Relaxed structures: In0.125Ga0.875Sb/GaSb on In0.125Ga0.875Sb(001)

Each layer is strained to the substrate's lattice, and an alloy is one quasirandom cell.

A superlattice of the two layers (Ga44In4Sb48), relaxed in r2SCAN:
96
Lattice="8.713 0 0 0 8.713 0 0 0 36.6779" pbc="T T T"
Ga 0.026 4.38 0.769
Ga 4.334 4.377 0.781
In 0.024 8.698 0.777
Ga 4.327 8.694 0.78
Sb 6.539 4.448 2.248
Sb 2.178 4.36 2.344
Sb 6.444 8.617 2.33
Sb 2.262 0.002 2.425
Ga 2.195 2.199 3.906
In 6.524 2.198 3.883
Ga 2.192 6.519 3.904
Ga 6.521 6.512 3.896
Sb 4.358 6.518 5.436
Sb 8.711 6.534 5.414
Sb 0.083 2.178 5.487
Sb 4.278 2.189 5.51
Ga 0.014 4.372 6.97
Ga 4.345 4.371 6.974
Ga 0.014 8.696 6.972
Ga 4.345 8.694 6.974
Sb 6.535 0 8.486
Sb 2.192 4.369 8.485
Sb 6.523 4.356 8.466
Sb 2.179 8.7 8.505
Ga 2.194 2.192 10.001
Ga 6.519 2.192 10
Ga 2.193 6.522 9.997
Ga 6.516 6.522 9.996
Sb 0 2.261 11.483
Sb 0.011 6.456 11.46
Sb 4.34 6.536 11.535
Sb 4.356 2.177 11.557
Ga 0.021 4.373 13.064
Ga 4.342 4.37 13.067
In 0.02 8.702 13.087
Ga 4.336 8.698 13.075
Sb 6.537 4.44 14.546
Sb 2.183 4.357 14.627
Sb 6.44 8.622 14.641
Sb 2.271 0.004 14.722
Ga 2.202 2.204 16.2
In 6.518 2.202 16.196
Ga 2.199 6.512 16.191
Ga 6.516 6.505 16.191
Sb 0.002 6.53 17.694
Sb 4.356 6.505 17.736
Sb 0.091 2.179 17.779
Sb 4.271 2.201 17.824
Ga 0.019 4.375 19.256
Ga 4.339 4.376 19.309
Ga 0.019 8.69 19.25
Ga 4.34 8.689 19.258
Sb 2.167 4.38 20.81
Sb 6.547 4.358 20.771
Sb 2.177 8.687 20.791
Sb 6.538 8.71 20.752
Ga 2.175 2.173 22.284
Ga 6.539 2.174 22.278
Ga 2.174 6.538 22.33
Ga 6.539 6.538 22.282
Sb 4.358 2.177 23.794
Sb 8.712 2.175 23.8
Sb 4.367 6.535 23.81
Sb 8.703 6.537 23.816
Ga 4.36 0.003 25.316
Ga 8.71 0.003 25.317
Ga 4.36 4.353 25.317
Ga 8.71 4.353 25.317
Sb 2.176 0.001 26.822
Sb 6.537 0.002 26.826
Sb 2.177 4.356 26.828
Sb 6.535 4.354 26.832
Ga 2.175 2.175 28.337
Ga 6.537 2.175 28.336
Ga 2.175 6.539 28.338
Ga 6.538 6.539 28.338
Sb 4.359 2.169 29.837
Sb 4.357 6.545 29.843
Sb 8.709 2.176 29.853
Sb 8.711 6.538 29.859
Ga 4.359 4.353 31.324
Ga 4.36 0.005 31.368
Ga 8.708 0.005 31.375
Ga 8.708 4.353 31.366
Sb 2.201 4.345 32.84
Sb 2.18 0.012 32.88
Sb 6.531 0.003 32.899
Sb 6.509 4.356 32.86
Ga 2.197 6.518 34.341
Ga 2.198 2.197 34.394
Ga 6.512 2.197 34.399
Ga 6.511 6.519 34.392
Sb 0.023 6.452 35.826
Sb 0.001 2.267 35.869
Sb 4.327 6.534 35.913
Sb 4.352 2.181 35.956
